Relaxed crystal structures

NaPt4Si3 (P4/mmm), relaxed in r2SCAN:
{"group": "P4/mmm", "cell": {"a": 4.02, "c": 7.974}, "sites": [["Na", "1a", 0, 0, 0], ["Pt", "4i", 0, 0.5, 0.3148], ["Si", "1b", 0, 0, 0.5], ["Si", "2h", 0.5, 0.5, 0.1481]]}

NaIrSi (P4/nmm), relaxed in r2SCAN:
{"group": "P4/nmm", "origin": 2, "cell": {"a": 4.073, "c": 6.862}, "sites": [["Ir", "2a", 0.75, 0.25, 0], ["Si", "2c", 0.25, 0.25, 0.1798], ["Na", "2c", 0.25, 0.25, 0.6504]]}

Na3Ir4Si4 (I4/mmm), relaxed in r2SCAN:
{"group": "I4/mmm", "cell": {"a": 4.089, "c": 23.222}, "sites": [["Na", "2a", 0, 0, 0], ["Ir", "8g", 0, 0.5, 0.1037], ["Si", "4e", 0, 0, 0.1557], ["Si", "4e", 0, 0, 0.4482], ["Na", "4e", 0, 0, 0.2938]]}

Na2ThOs4Si4 (I4/mmm), relaxed in r2SCAN:
{"group": "I4/mmm", "cell": {"a": 4.235, "c": 22.688}, "sites": [["Th", "2a", 0, 0, 0], ["Os", "8g", 0, 0.5, 0.1051], ["Si", "4e", 0, 0, 0.1528], ["Si", "4e", 0, 0, 0.4438], ["Na", "4e", 0, 0, 0.2936]]}

NaYOs3Si3 (P4/nmm), relaxed in r2SCAN:
{"group": "P4/nmm", "origin": 2, "cell": {"a": 4.195, "c": 16.106}, "sites": [["Os", "2a", 0.75, 0.25, 0], ["Os", "4f", 0.75, 0.25, 0.2943], ["Si", "2c", 0.25, 0.25, 0.0703], ["Si", "2c", 0.25, 0.25, 0.2243], ["Si", "2c", 0.25, 0.25, 0.6378], ["Y", "2c", 0.25, 0.25, 0.8487], ["Na", "2c", 0.25, 0.25, 0.4379]]}

NaYRu3Si3 (P4/nmm), relaxed in r2SCAN:
{"group": "P4/nmm", "origin": 2, "cell": {"a": 4.192, "c": 15.958}, "sites": [["Ru", "2a", 0.75, 0.25, 0], ["Ru", "4f", 0.75, 0.25, 0.2956], ["Si", "2c", 0.25, 0.25, 0.0689], ["Si", "2c", 0.25, 0.25, 0.2267], ["Si", "2c", 0.25, 0.25, 0.6392], ["Y", "2c", 0.25, 0.25, 0.8488], ["Na", "2c", 0.25, 0.25, 0.4378]]}

NaYIr3Si3 (P4/nmm), relaxed in r2SCAN:
{"group": "P4/nmm", "origin": 2, "cell": {"a": 4.071, "c": 16.734}, "sites": [["Ir", "2a", 0.75, 0.25, 0], ["Ir", "4f", 0.75, 0.25, 0.2947], ["Si", "2c", 0.25, 0.25, 0.0765], ["Si", "2c", 0.25, 0.25, 0.222], ["Si", "2c", 0.25, 0.25, 0.6296], ["Y", "2c", 0.25, 0.25, 0.8557], ["Na", "2c", 0.25, 0.25, 0.4382]]}

NaYOs3Si3 (P4/nmm), relaxed in r2SCAN:
{"group": "P4/nmm", "origin": 2, "cell": {"a": 4.15, "c": 16.421}, "sites": [["Os", "2a", 0.75, 0.25, 0], ["Os", "4f", 0.75, 0.25, 0.2953], ["Si", "2c", 0.25, 0.25, 0.0702], ["Si", "2c", 0.25, 0.25, 0.2236], ["Si", "2c", 0.25, 0.25, 0.629], ["Na", "2c", 0.25, 0.25, 0.8541], ["Y", "2c", 0.25, 0.25, 0.4246]]}
